Relaxed point defects in BaAl2O4 (P6322)

Each is one defect in a periodic cell, named by the atoms that it adds and removes. Nearby atoms may have rearranged, and its site needn't be the most stable one. Unless it was free, the lattice is the bulk crystal's, which may come from another functional.

Pd in place of one Al atom (Al15Ba8O32Pd, atomic moments summing to 0.9 μB), loosely relaxed in r2SCAN:
56
Lattice="-5.2034 0 8.8947 -5.2034 0 -8.8947 -5.2034 -9.0126 0" pbc="T T T"
O -8.73 -7.155 -7.775
Ba -7.809 -4.648 -6.74
Ba -5.103 -0.221 -6.671
Al -7.781 -1.462 -4.898
Al -10.611 -6.156 -4.83
O -8.875 -6.211 -4.625
O -5.972 -4.498 -4.472
O -8.684 -2.911 -4.511
O -6.102 -1.602 -4.416
O -3.315 -0.077 -4.423
Al -7.858 -7.509 -4.052
Al -5.156 -3.017 -4.009
O -11.474 -7.178 -3.699
O -7.832 -7.414 -2.29
Ba -7.775 -4.49 -2.277
O -10.454 -3.088 -2.32
O -4.99 -3.026 -2.267
Ba -5.096 -0.049 -2.171
Al -10.366 -2.99 -0.559
Al -7.79 -7.441 -0.529
Al -5.141 -3.046 -0.527
Al -12.976 -7.411 -0.357
O -11.889 -6.042 -0.356
O -12.185 -8.972 -0.177
O -6.829 -2.868 -0.152
O -9.419 -1.559 -0.152
O -7.02 -8.962 -0.099
O -7.051 -5.907 -0.06
O -4.382 -4.583 -0.057
O -9.439 -7.427 0.024
O -9.571 -4.45 -0.041
O -11.999 -2.828 0.046
O -4.23 -1.665 0.055
Al -7.732 -1.458 0.344
Al -10.331 -5.965 0.386
Al -2.554 -1.441 0.509
Pd -5.231 -6.208 0.692
O -10.472 -5.949 2.141
Ba -7.818 -4.537 2.138
O -7.725 -1.441 2.101
Ba -10.375 -8.958 2.18
O -2.565 -1.298 2.252
O -5.972 -6.735 2.452
Al -10.435 -5.995 3.901
Al -7.752 -1.526 3.852
O -5.912 -4.486 4.17
O -8.733 -2.917 4.249
O -11.387 -7.399 4.343
O -8.773 -6.132 4.408
O -6.083 -1.629 4.351
O -3.319 -0.023 4.664
Al -5.165 -3.047 4.812
Al -8.003 -7.472 5.237
Ba -5.374 -0.098 6.546
Ba -7.762 -4.527 6.59
O -8.54 -7.357 6.942

Pd in place of one Al atom (Al15Ba8O32Pd, charge +2, atomic moments summing to 2.7 μB), loosely relaxed in r2SCAN:
56
Lattice="-5.2034 0 8.8947 -5.2034 0 -8.8947 -5.2034 -9.0126 0" pbc="T T T"
O -8.833 -7.075 -7.919
Ba -7.728 -4.45 -6.641
Ba -5.123 -0.299 -6.624
Al -7.767 -1.463 -4.896
Al -10.584 -6.135 -4.805
O -8.847 -6.212 -4.699
O -5.969 -4.497 -4.462
O -8.675 -2.913 -4.514
O -6.101 -1.603 -4.369
O -3.32 -0.062 -4.391
Al -7.845 -7.497 -4.053
Al -5.154 -3.022 -3.986
O -11.459 -7.199 -3.736
O -7.847 -7.335 -2.286
Ba -7.808 -4.431 -2.32
O -10.421 -3.113 -2.331
O -4.988 -3.048 -2.241
Ba -5.115 -0.077 -2.209
Al -7.811 -7.503 -0.553
Al -10.364 -3.004 -0.571
Al -12.963 -7.453 -0.462
Al -5.161 -3.005 -0.516
O -11.916 -6.073 -0.326
O -12.216 -8.991 -0.158
O -7.017 -8.984 -0.109
O -4.429 -4.617 -0.104
O -6.841 -2.9 -0.112
O -9.436 -1.573 -0.128
O -6.97 -5.984 -0.017
O -9.56 -4.468 -0.041
O -12.017 -2.872 -0.007
O -9.42 -7.396 0.067
O -4.23 -1.667 0.085
Al -10.345 -5.953 0.419
Al -7.755 -1.482 0.375
Al -2.536 -1.472 0.495
Pd -5.247 -6.12 0.75
O -7.757 -1.443 2.13
Ba -10.352 -8.998 2.224
O -10.509 -5.933 2.161
Ba -7.925 -4.446 2.235
O -2.488 -1.392 2.244
O -5.943 -6.724 2.446
Al -10.441 -6.004 3.921
Al -7.751 -1.506 3.884
O -5.91 -4.481 4.152
O -8.725 -2.904 4.296
O -11.369 -7.413 4.371
O -8.757 -6.113 4.367
O -6.078 -1.628 4.35
O -3.327 -0.009 4.584
Al -5.16 -3.042 4.803
Al -7.995 -7.472 5.173
Ba -7.724 -4.487 6.541
Ba -5.359 -0.145 6.512
O -8.533 -7.368 6.875

Pd in place of one Al atom (Al15Ba8O32Pd, charge -2, atomic moments summing to 0.9 μB), loosely relaxed in r2SCAN:
56
Lattice="-5.2034 0 8.8947 -5.2034 0 -8.8947 -5.2034 -9.0126 0" pbc="T T T"
O -6.733 -2.81 -8.61
Ba -7.928 -4.82 -6.837
Ba -5.139 -0.085 -6.775
Al -7.817 -1.435 -4.877
Al -10.657 -6.156 -4.721
O -8.904 -6.217 -4.515
O -5.983 -4.494 -4.538
O -6.104 -1.594 -4.545
O -3.335 -0.079 -4.52
O -8.704 -2.83 -4.3
Al -7.859 -7.54 -4.082
Al -5.173 -3.006 -4.091
O -11.48 -7.029 -3.426
O -7.77 -7.573 -2.325
Ba -7.707 -4.538 -2.253
O -10.669 -2.986 -2.257
O -5.08 -2.992 -2.341
Ba -5.069 -0.073 -2.226
Al -7.779 -7.497 -0.555
Al -5.09 -3.021 -0.572
Al -10.396 -2.971 -0.516
Al -12.967 -7.455 -0.305
O -11.894 -6.058 -0.281
O -6.944 -0.016 -0.273
O -6.793 -2.898 -0.174
O -9.381 -1.568 -0.209
O -9.463 -7.457 -0.077
O -7.112 -5.96 -0.147
O -9.572 -4.452 -0.117
O -4.173 -4.38 -0.07
O -4.233 -1.567 -0.07
O -1.838 -0.008 -0.074
Al -7.705 -1.49 0.302
Al -10.289 -5.973 0.352
Pd -5.191 -6.334 0.633
Al -2.607 -1.461 0.559
O -13.794 -7.333 1.223
Ba -10.447 -8.93 2.101
O -10.329 -5.991 2.114
Ba -7.639 -4.677 2.088
O -7.669 -1.465 2.052
O -2.814 -1.273 2.286
O -6.117 -6.81 2.71
Al -7.763 -1.539 3.793
Al -10.41 -5.98 3.869
O -5.882 -4.45 4.233
O -8.732 -2.927 4.212
O -11.406 -7.369 4.275
O -6.094 -1.586 4.328
O -8.798 -6.111 4.504
O -8.452 -8.992 4.749
Al -5.211 -2.996 4.89
Al -7.978 -7.424 5.324
Ba -5.36 -0.062 6.587
Ba -7.83 -4.536 6.681
O -8.561 -7.354 7.01

Pd in place of one Al atom (Al15Ba8O32Pd, charge -3), loosely relaxed in r2SCAN:
56
Lattice="-5.2034 0 8.8947 -5.2034 0 -8.8947 -5.2034 -9.0126 0" pbc="T T T"
O -9.57 -7.672 -8.694
Ba -8.176 -4.768 -6.67
Ba -10.609 -8.588 -6.633
Al -7.718 -1.629 -5.153
O -3.173 -0.033 -4.917
O -8.752 -2.895 -4.564
Al -10.425 -5.899 -4.489
O -5.9 -4.488 -4.503
O -6.089 -1.609 -4.537
O -8.71 -6.239 -4.267
O -11.356 -7.323 -4.06
Al -5.104 -2.98 -4.108
Al -7.827 -7.702 -3.944
O -10.812 -4.504 -3.507
O -4.996 -2.864 -2.363
O -8.071 -8.12 -2.25
Ba -7.654 -4.459 -2.292
O -13.341 -7.775 -2.238
Ba -5.494 -0.137 -2.148
O -9.577 -2.482 -1.992
Al -8.116 -7.602 -0.558
Al -5.165 -2.973 -0.584
Al -13.208 -7.568 -0.464
Al -10.249 -2.828 -0.399
O -6.91 -2.689 -0.355
O -7.343 -6.103 -0.299
O -12.276 -6.117 -0.157
Pd -5.357 -5.45 -0.248
O -9.786 -7.408 -0.124
O -4.376 -1.434 -0.062
O -3.862 -3.997 0.014
O -12.295 -8.947 0.127
O -9.934 -4.468 0.078
O -7.343 -8.881 0.343
Al -10.649 -6.008 0.447
Al -2.665 -1.567 0.359
Al -7.703 -1.488 0.622
O -9.438 -1.708 0.683
Ba -7.66 -4.594 1.926
O -2.483 -1.98 2.04
Ba -10.303 -8.989 2.109
O -10.703 -6.212 2.205
O -7.043 -1.819 2.225
O -5.461 -5.649 2.717
Al -10.463 -6.046 3.946
Al -7.61 -1.611 3.872
O -8.325 -9.006 4.007
O -8.675 -2.956 4.186
O -8.745 -6.185 4.294
O -11.316 -7.378 4.713
Al -7.888 -7.577 4.926
O -6.178 -1.669 4.876
Al -4.992 -2.867 5.304
Ba -7.928 -4.509 6.681
Ba -10.638 -8.928 7.021
O -6.733 -2.424 8.243

Co in place of one Al atom (Al15Ba8CoO32, atomic moments summing to 3.8 μB), loosely relaxed in r2SCAN:
56
Lattice="-5.2034 0 8.8947 -5.2034 0 -8.8947 -5.2034 -9.0126 0" pbc="T T T"
Ba -10.569 -8.957 -6.783
Ba -7.775 -4.535 -6.723
Al -7.813 -1.529 -5.053
Al -10.358 -5.958 -4.835
O -5.912 -4.529 -4.595
O -8.722 -2.941 -4.552
O -6.116 -1.622 -4.63
O -11.332 -7.385 -4.55
O -8.705 -6.15 -4.332
Al -5.254 -3.015 -4.016
O -3.206 -0.021 -3.951
Al -7.675 -7.456 -3.824
O -12.995 -7.539 -2.25
Ba -7.889 -4.446 -2.287
O -5.551 -2.968 -2.272
Ba -5.302 -0.067 -2.275
O -10.227 -2.762 -2.219
O -7.303 -7.111 -2.133
Al -13.007 -7.564 -0.493
Al -7.776 -7.551 -0.505
Al -10.415 -3.002 -0.497
Al -5.336 -2.992 -0.526
O -9.513 -7.448 -0.301
O -4.485 -4.492 -0.181
O -1.893 -0.127 -0.243
O -9.681 -4.549 -0.141
O -4.326 -1.635 -0.138
O -14.688 -7.495 0.021
O -12.086 -6.176 0.028
O -7.092 -0.081 -0.045
O -6.907 -2.909 0.243
O -9.559 -1.66 0.204
Al -2.652 -1.577 0.341
Al -10.364 -6.069 0.378
Co -5.237 -5.981 0.525
O -7.006 -6.452 0.62
Al -7.88 -1.488 0.633
O -10.218 -6.12 2.121
O -2.657 -1.5 2.091
Ba -5.235 -0.045 2.172
O -5.066 -5.59 2.345
Ba -7.78 -4.525 2.345
O -7.947 -1.214 2.364
Al -10.37 -6.051 3.863
Al -7.827 -1.438 4.098
O -11.318 -7.456 4.283
O -6.105 -1.649 4.346
O -3.312 -0.02 4.38
O -8.73 -6.116 4.467
O -8.734 -2.868 4.587
O -5.926 -4.543 4.74
Al -7.789 -7.523 4.886
Al -5.169 -2.978 4.948
Ba -10.367 -9.004 6.628
Ba -7.837 -4.571 6.675
O -6.922 -2.993 8.792

Co in place of one Al atom (Al15Ba8CoO32, charge +2, atomic moments summing to 3.8 μB), loosely relaxed in r2SCAN:
56
Lattice="-5.2034 0 8.8947 -5.2034 0 -8.8947 -5.2034 -9.0126 0" pbc="T T T"
O -9.199 -7.253 -8.292
Ba -7.675 -4.436 -6.645
Ba -5.128 -0.2 -6.574
Al -10.533 -6.085 -4.866
Al -7.726 -1.49 -4.904
O -8.803 -6.216 -4.792
O -8.681 -2.912 -4.549
O -5.95 -4.498 -4.403
O -3.322 -0.047 -4.385
O -6.112 -1.623 -4.227
Al -7.841 -7.484 -4.052
O -11.395 -7.291 -3.959
Al -5.133 -3.038 -3.892
O -7.954 -7.316 -2.292
Ba -7.812 -4.412 -2.313
O -10.354 -3.075 -2.317
Ba -5.134 -0.047 -2.196
O -4.935 -3.158 -2.141
Al -7.828 -7.526 -0.566
Al -10.378 -3.006 -0.557
Al -12.986 -7.454 -0.515
Al -5.184 -3.006 -0.431
O -11.967 -6.081 -0.263
O -6.767 -6.092 -0.192
O -12.255 -8.982 -0.128
O -6.884 -2.875 -0.118
O -9.487 -1.571 -0.061
O -1.85 -0.004 -0.147
O -9.583 -4.478 -0.025
O -9.399 -7.378 0.124
O -4.245 -1.681 0.187
O -4.564 -4.558 0.313
Al -10.378 -5.963 0.444
Al -7.797 -1.47 0.406
Al -2.519 -1.506 0.491
Co -5.283 -6.096 0.691
Ba -10.364 -8.976 2.242
O -10.551 -5.919 2.186
Ba -7.938 -4.427 2.223
O -2.326 -1.477 2.239
O -7.773 -1.445 2.161
O -5.873 -6.457 2.306
Al -10.433 -5.997 3.94
Al -7.76 -1.504 3.917
O -5.923 -4.472 4.241
O -8.726 -6.111 4.303
O -11.346 -7.405 4.438
O -8.718 -2.904 4.356
O -6.084 -1.606 4.383
O -3.324 -0.013 4.464
Al -5.15 -3.014 4.82
Al -7.941 -7.488 5.041
Ba -7.684 -4.505 6.546
Ba -5.303 -0.108 6.549
O -8.389 -7.395 6.754
O -6.863 -2.915 8.804

Co in place of one Al atom (Al15Ba8CoO32, charge -2, atomic moments summing to 2 μB), loosely relaxed in r2SCAN:
56
Lattice="-5.2034 0 8.8947 -5.2034 0 -8.8947 -5.2034 -9.0126 0" pbc="T T T"
Ba -10.611 -8.658 -6.935
Ba -7.847 -4.586 -6.807
O -9.815 -6.137 -6.486
Al -7.843 -1.501 -5.042
Al -10.298 -6.051 -4.839
O -6.141 -1.584 -4.664
O -5.936 -4.485 -4.579
O -11.365 -7.403 -4.519
O -8.721 -2.897 -4.435
Al -5.291 -2.962 -4.01
O -8.844 -6.167 -3.892
O -3.132 -0.023 -3.868
Al -7.675 -7.43 -3.674
O -12.939 -7.541 -2.264
O -10.505 -2.97 -2.269
O -5.599 -2.888 -2.267
Ba -5.31 -0.007 -2.259
Ba -7.838 -4.432 -2.167
O -7.192 -7.109 -2.008
Al -13.048 -7.531 -0.503
Al -10.449 -3.009 -0.516
Al -5.317 -2.947 -0.514
Al -7.715 -7.546 -0.384
O -9.481 -7.394 -0.322
O -1.91 -0.178 -0.258
O -4.291 -4.301 -0.169
O -4.35 -1.53 -0.18
O -9.66 -4.511 -0.075
O -12.247 -9.01 0.008
O -12.069 -6.142 -0.032
O -12.108 -2.973 0.012
O -9.49 -1.642 -0.042
O -6.875 -2.791 0.291
Al -10.362 -6.051 0.374
Co -5.303 -5.757 0.412
Al -2.699 -1.579 0.371
Al -7.897 -1.403 0.616
O -7.067 -6.68 0.953
O -10.291 -6.109 2.122
O -2.827 -1.501 2.116
Ba -7.684 -4.608 2.224
Ba -5.253 -0.002 2.162
O -8.068 -1.149 2.347
Al -10.402 -6.003 3.868
Al -7.86 -1.414 4.07
O -6.124 -1.676 4.234
O -11.4 -7.37 4.296
O -8.569 -9.009 4.389
O -5.934 -4.544 4.412
O -8.773 -6.11 4.483
O -8.766 -2.827 4.605
Al -7.815 -7.512 4.888
Al -5.22 -3.018 4.874
Ba -10.369 -8.982 6.703
Ba -7.851 -4.544 6.678
O -9.521 -7.587 8.75

Co in place of one Al atom (Al15Ba8CoO32, charge -1, atomic moments summing to 2.9 μB), loosely relaxed in r2SCAN:
56
Lattice="-5.2034 0 8.8947 -5.2034 0 -8.8947 -5.2034 -9.0126 0" pbc="T T T"
Ba -10.543 -8.83 -6.855
Ba -7.782 -4.505 -6.758
O -9.744 -6.194 -6.519
Al -7.857 -1.497 -4.996
Al -10.313 -6.063 -4.883
O -11.413 -7.406 -4.648
O -5.95 -4.489 -4.583
O -6.146 -1.59 -4.636
O -8.73 -2.903 -4.403
Al -5.297 -2.977 -3.989
O -8.896 -6.19 -3.882
O -3.164 -0.033 -3.92
Al -7.701 -7.442 -3.72
Ba -10.481 -9.011 -2.272
O -12.826 -7.506 -2.254
O -10.59 -3.013 -2.298
Ba -7.883 -4.435 -2.166
O -5.589 -2.926 -2.246
O -7.173 -7.14 -2.061
Al -12.988 -7.548 -0.502
Al -10.471 -2.997 -0.548
Al -5.29 -2.938 -0.5
Al -7.716 -7.466 -0.417
O -9.475 -7.371 -0.316
O -4.317 -1.522 -0.193
O -9.698 -4.487 -0.074
O -4.362 -4.345 -0.1
O -9.463 -1.641 -0.129
O -1.881 -0.06 -0.11
O -12.076 -6.148 0.048
O -1.705 -2.901 0.028
O -7.037 -0.032 0.028
O -6.855 -2.858 0.297
Al -10.356 -6.035 0.397
Al -2.688 -1.506 0.414
Co -5.15 -5.978 0.51
Al -7.881 -1.461 0.587
O -7.046 -6.304 0.679
O -10.199 -6.088 2.142
Ba -10.466 -9.011 2.175
O -2.84 -1.47 2.158
Ba -7.838 -4.488 2.32
O -8.138 -1.268 2.323
Al -10.417 -6.013 3.883
Al -7.875 -1.443 4.061
O -11.443 -7.376 4.226
O -6.138 -1.68 4.203
O -5.938 -4.542 4.303
O -3.383 -0.004 4.463
O -8.811 -6.116 4.559
O -8.769 -2.852 4.629
Al -5.243 -3.031 4.846
Al -7.814 -7.508 4.901
Ba -7.862 -4.548 6.708
Ba -5.168 0 6.659
O -9.485 -7.574 8.709

Co in place of one Al atom (Al15Ba8CoO32, charge +1, atomic moments summing to 4.7 μB), loosely relaxed in r2SCAN:
56
Lattice="-5.2034 0 8.8947 -5.2034 0 -8.8947 -5.2034 -9.0126 0" pbc="T T T"
O -6.873 -2.914 -8.795
O -9.962 -6.13 -6.653
Ba -5.294 -0.052 -6.693
Ba -7.707 -4.471 -6.634
Al -10.353 -6.045 -4.911
Al -7.859 -1.51 -4.93
O -11.376 -7.424 -4.654
O -5.932 -4.523 -4.568
O -6.143 -1.631 -4.573
O -8.745 -2.91 -4.362
O -8.503 -9.006 -4.192
O -8.776 -6.12 -4.203
Al -5.267 -3.024 -3.966
Al -7.721 -7.473 -3.884
O -10.642 -3.027 -2.293
Ba -5.217 -0.057 -2.29
O -12.737 -7.5 -2.223
O -7.356 -7.306 -2.171
Ba -7.878 -4.469 -2.222
O -5.509 -3.033 -2.224
Al -12.906 -7.515 -0.492
Al -7.753 -7.524 -0.493
Al -10.455 -2.999 -0.545
Al -5.3 -2.953 -0.496
O -9.473 -7.369 -0.243
O -9.469 -1.599 -0.189
O -4.267 -1.598 -0.163
O -9.656 -4.482 -0.075
O -4.467 -4.458 -0.027
O -1.858 -0.022 0.016
O -12.079 -6.111 0.125
O -7.079 -0.008 0.107
O -6.868 -2.883 0.242
O -6.905 -6.17 0.332
Al -10.347 -6.005 0.436
Co -5.139 -6.026 0.501
Al -2.646 -1.516 0.474
Al -7.891 -1.494 0.55
Ba -10.423 -9.005 2.188
O -10.134 -6.063 2.171
O -2.797 -1.496 2.218
Ba -7.89 -4.419 2.328
O -8.171 -1.48 2.287
Al -10.363 -6.039 3.911
Al -7.879 -1.478 4.023
O -11.369 -7.425 4.233
O -6.145 -1.642 4.247
O -5.954 -4.535 4.293
O -3.354 -0.004 4.516
O -8.763 -6.114 4.601
O -8.744 -2.878 4.643
Al -7.775 -7.511 4.934
Al -5.261 -3.024 4.855
Ba -5.201 -0.06 6.566
Ba -7.817 -4.514 6.674
O -9.471 -7.401 8.673

Cu in place of one Al atom (Al15Ba8CuO32, charge -2), loosely relaxed in r2SCAN:
56
Lattice="-5.2034 0 8.8947 -5.2034 0 -8.8947 -5.2034 -9.0126 0" pbc="T T T"
O -6.906 -2.838 -8.746
Ba -8.047 -4.582 -6.784
Ba -10.445 -8.669 -6.733
Al -7.882 -1.529 -4.971
O -6.148 -1.6 -4.752
O -8.517 -8.987 -4.658
Al -10.376 -5.938 -4.739
O -5.94 -4.487 -4.689
O -11.332 -7.366 -4.393
O -8.739 -6.173 -4.152
O -8.702 -2.858 -4.196
Al -5.252 -2.98 -4.143
Al -7.748 -7.594 -3.931
O -5.401 -2.943 -2.392
Ba -5.228 -0.005 -2.348
O -7.672 -7.941 -2.214
O -12.947 -7.505 -2.19
Ba -7.794 -4.519 -2.158
O -10.41 -2.742 -2.033
Al -5.239 -2.91 -0.64
Al -7.904 -7.579 -0.505
Al -12.976 -7.545 -0.438
O -9.641 -7.399 -0.328
Al -10.436 -2.928 -0.31
O -4.3 -1.474 -0.275
O -7.198 -6.076 -0.056
O -4.302 -4.238 -0.089
O -6.916 -2.889 -0.128
O -14.624 -7.64 0.035
Cu -5.22 -5.954 0.004
O -9.728 -4.478 0.034
O -6.998 -0.04 0.004
O -12.116 -6.117 0.114
O -7.215 -8.952 0.341
O -9.489 -1.594 0.284
Al -10.393 -6.031 0.451
Al -7.77 -1.514 0.531
Al -2.754 -1.51 0.541
Ba -7.544 -4.599 2.092
Ba -10.445 -9.011 2.214
O -10.134 -6.238 2.166
O -7.467 -1.655 2.232
O -3.126 -1.714 2.24
O -5.162 -5.822 2.427
Al -10.345 -5.999 3.885
Al -7.751 -1.526 3.941
O -8.509 -8.972 4.411
O -11.309 -7.359 4.429
O -8.724 -6.056 4.543
O -8.735 -2.863 4.456
O -6.117 -1.556 4.571
O -5.89 -4.48 4.804
Al -7.801 -7.472 4.962
Al -5.188 -2.919 5.137
Ba -7.883 -4.481 6.737
Ba -10.336 -8.953 6.791

Cu in place of one Al atom (Al15Ba8CuO32), loosely relaxed in r2SCAN:
56
Lattice="-5.2034 0 8.8947 -5.2034 0 -8.8947 -5.2034 -9.0126 0" pbc="T T T"
O -8.908 -7.073 -7.879
Ba -7.788 -4.636 -6.767
Ba -5.156 -0.177 -6.702
Al -10.597 -6.158 -4.881
Al -7.78 -1.471 -4.925
O -8.859 -6.231 -4.669
O -5.967 -4.505 -4.536
O -8.681 -2.911 -4.496
O -6.094 -1.605 -4.459
O -3.296 -0.076 -4.33
Al -7.829 -7.495 -4.045
Al -5.177 -3.029 -4.018
O -11.448 -7.201 -3.751
O -7.727 -7.32 -2.289
Ba -7.754 -4.469 -2.291
O -10.51 -3.067 -2.343
O -5.142 -3.101 -2.265
Ba -5.107 -0.052 -2.169
Al -10.367 -2.999 -0.587
Al -7.713 -7.436 -0.527
Al -5.164 -3.096 -0.512
Al -13.025 -7.385 -0.371
O -11.896 -6.054 -0.338
O -9.422 -1.563 -0.201
O -7.005 -8.995 -0.135
O -12.234 -8.939 -0.099
O -9.546 -4.466 -0.104
O -6.829 -2.855 -0.062
O -9.384 -7.413 -0.026
O -6.895 -5.944 -0.012
O -4.412 -4.62 -0.005
O -4.205 -1.703 -0.027
O -11.981 -2.863 0.077
Al -10.309 -5.974 0.349
Al -7.769 -1.451 0.382
Al -2.548 -1.466 0.482
Cu -5.246 -6.109 0.76
O -10.43 -5.968 2.103
O -7.845 -1.426 2.136
Ba -10.361 -8.981 2.161
Ba -7.828 -4.523 2.154
O -2.607 -1.296 2.223
O -5.964 -6.693 2.387
Al -10.419 -6.004 3.863
Al -7.776 -1.519 3.884
O -5.905 -4.492 4.147
O -11.378 -7.41 4.28
O -6.075 -1.63 4.281
O -8.764 -6.129 4.393
O -8.711 -2.92 4.359
O -3.309 -0.023 4.631
Al -5.175 -3.048 4.791
Al -7.978 -7.474 5.196
Ba -5.361 -0.119 6.496
Ba -7.785 -4.511 6.582
O -8.511 -7.364 6.9

Cu in place of one Al atom (Al15Ba8CuO32, charge +2), loosely relaxed in r2SCAN:
56
Lattice="-5.2034 0 8.8947 -5.2034 0 -8.8947 -5.2034 -9.0126 0" pbc="T T T"
Ba -5.231 -0.029 -6.707
O -9.687 -6.352 -6.633
Ba -7.705 -4.453 -6.585
Al -10.331 -6.044 -4.972
Al -7.753 -1.531 -4.852
O -11.342 -7.403 -4.585
O -8.545 -9.003 -4.404
O -5.949 -4.506 -4.407
O -8.727 -2.917 -4.421
O -8.747 -6.109 -4.255
O -6.168 -1.659 -4.104
Al -7.756 -7.517 -3.945
Al -5.173 -3.07 -3.776
O -10.571 -3.026 -2.36
O -12.937 -7.534 -2.266
Ba -10.41 -8.934 -2.206
O -7.617 -7.51 -2.199
Ba -7.818 -4.452 -2.233
O -5.046 -3.359 -2.02
Al -10.503 -2.965 -0.6
Al -13.064 -7.456 -0.52
Al -7.757 -7.498 -0.464
Al -5.29 -2.949 -0.337
O -4.435 -7.397 -0.241
O -7.011 -2.76 -0.16
O -9.587 -1.535 -0.168
O -9.459 -7.29 -0.095
O -9.712 -4.435 -0.085
O -1.776 -2.901 -0.098
O -12.152 -6.055 -0.019
O -7.109 -8.992 0.113
O -12.371 -8.92 0.108
O -6.863 -6.057 0.098
O -4.33 -1.557 0.104
Al -10.445 -5.937 0.429
Al -7.954 -1.429 0.441
Al -2.625 -1.513 0.539
Cu -5.101 -5.941 0.588
O -4.94 -4.183 0.91
Ba -10.431 -8.953 2.207
O -10.401 -5.928 2.179
Ba -7.841 -4.409 2.182
O -8.057 -1.568 2.189
O -2.408 -1.605 2.287
Al -10.389 -5.977 3.935
Al -7.865 -1.505 3.942
O -5.92 -4.524 4.176
O -6.14 -1.618 4.245
O -11.334 -7.396 4.34
O -8.718 -6.108 4.409
O -3.343 -0.009 4.394
O -8.73 -2.891 4.558
Al -5.235 -3.021 4.778
Al -7.797 -7.516 4.864
Ba -7.741 -4.548 6.539
Ba -5.212 -0.031 6.546

Cu in place of one Al atom (Al15Ba8CuO32, charge -1, atomic moments summing to 1 μB), loosely relaxed in r2SCAN:
56
Lattice="-5.2034 0 8.8947 -5.2034 0 -8.8947 -5.2034 -9.0126 0" pbc="T T T"
O -6.771 -2.86 -8.748
O -8.858 -7.201 -7.902
Ba -7.85 -4.738 -6.797
Ba -5.148 -0.09 -6.718
Al -7.794 -1.466 -4.908
Al -10.628 -6.134 -4.813
O -8.88 -6.208 -4.607
O -5.968 -4.508 -4.518
O -8.704 -2.89 -4.452
O -6.104 -1.61 -4.466
O -3.338 -0.071 -4.457
Al -7.859 -7.518 -4.075
Al -5.167 -3.024 -4.042
O -11.457 -7.158 -3.641
O -7.798 -7.479 -2.318
Ba -7.72 -4.514 -2.271
O -5.075 -3.077 -2.286
O -10.556 -3.007 -2.297
Ba -5.092 -0.053 -2.201
Al -7.733 -7.47 -0.552
Al -5.119 -3.061 -0.519
Al -10.374 -2.987 -0.548
Al -13.008 -7.434 -0.38
O -11.895 -6.077 -0.33
O -12.186 -8.99 -0.226
O -9.413 -1.562 -0.177
O -7.002 -9.011 -0.116
O -6.908 -5.999 -0.142
O -9.555 -4.469 -0.112
O -6.816 -2.871 -0.131
O -9.399 -7.429 -0.023
O -4.211 -1.623 -0.049
O -4.341 -4.502 0.056
Al -10.307 -5.981 0.348
Al -7.738 -1.462 0.334
Al -2.561 -1.465 0.513
Cu -5.216 -6.141 0.7
Ba -10.387 -8.967 2.145
O -10.417 -5.976 2.102
Ba -7.739 -4.595 2.102
O -7.733 -1.41 2.083
O -2.672 -1.263 2.246
O -5.967 -6.616 2.48
Al -7.773 -1.522 3.826
Al -10.419 -5.995 3.86
O -5.938 -4.466 4.249
O -11.399 -7.389 4.283
O -8.721 -2.917 4.28
O -6.092 -1.601 4.314
O -8.769 -6.134 4.397
O -3.295 -0.015 4.672
Al -5.195 -3.017 4.843
Al -7.979 -7.46 5.226
Ba -5.356 -0.09 6.528
Ba -7.8 -4.528 6.624
O -8.546 -7.338 6.913

Cu in place of one Al atom (Al15Ba8CuO32, charge +1, atomic moments summing to 0.9 μB), loosely relaxed in r2SCAN:
56
Lattice="-5.2034 0 8.8947 -5.2034 0 -8.8947 -5.2034 -9.0126 0" pbc="T T T"
O -8.958 -7.171 -7.964
Ba -7.749 -4.551 -6.689
Ba -5.147 -0.224 -6.641
Al -10.559 -6.122 -4.87
Al -7.767 -1.484 -4.896
O -8.831 -6.21 -4.682
O -5.966 -4.507 -4.484
O -8.681 -2.923 -4.501
O -6.1 -1.618 -4.356
O -3.314 -0.066 -4.377
Al -7.831 -7.5 -4.049
Al -5.156 -3.043 -3.971
O -11.441 -7.237 -3.846
O -7.811 -7.364 -2.284
Ba -7.791 -4.46 -2.307
O -10.472 -3.071 -2.333
O -5.035 -3.15 -2.218
Ba -5.095 -0.052 -2.174
Al -10.38 -2.998 -0.574
Al -7.749 -7.467 -0.532
Al -5.195 -3.06 -0.482
Al -13.009 -7.415 -0.435
O -11.933 -6.053 -0.321
O -12.241 -8.958 -0.138
O -7.022 -8.998 -0.104
O -6.846 -5.976 -0.094
O -9.567 -4.466 -0.074
O -6.878 -2.857 -0.121
O -9.463 -1.556 -0.145
O -9.388 -7.389 0.036
O -12.026 -2.886 0.018
O -4.233 -1.694 0.047
O -4.506 -4.576 0.187
Al -10.344 -5.963 0.386
Al -7.79 -1.453 0.377
Al -2.548 -1.482 0.496
Cu -5.235 -6.173 0.696
O -10.494 -5.939 2.131
O -7.805 -1.438 2.13
Ba -10.361 -8.975 2.196
Ba -7.858 -4.495 2.154
O -2.525 -1.379 2.245
O -5.905 -6.632 2.363
Al -10.428 -6.002 3.886
Al -7.767 -1.516 3.881
O -5.915 -4.482 4.172
O -11.362 -7.413 4.341
O -8.746 -6.121 4.339
O -8.715 -2.916 4.337
O -6.077 -1.621 4.314
O -3.323 -0.023 4.585
Al -5.17 -3.036 4.804
Al -7.984 -7.476 5.141
Ba -5.356 -0.117 6.516
Ba -7.737 -4.505 6.55
O -8.492 -7.35 6.848
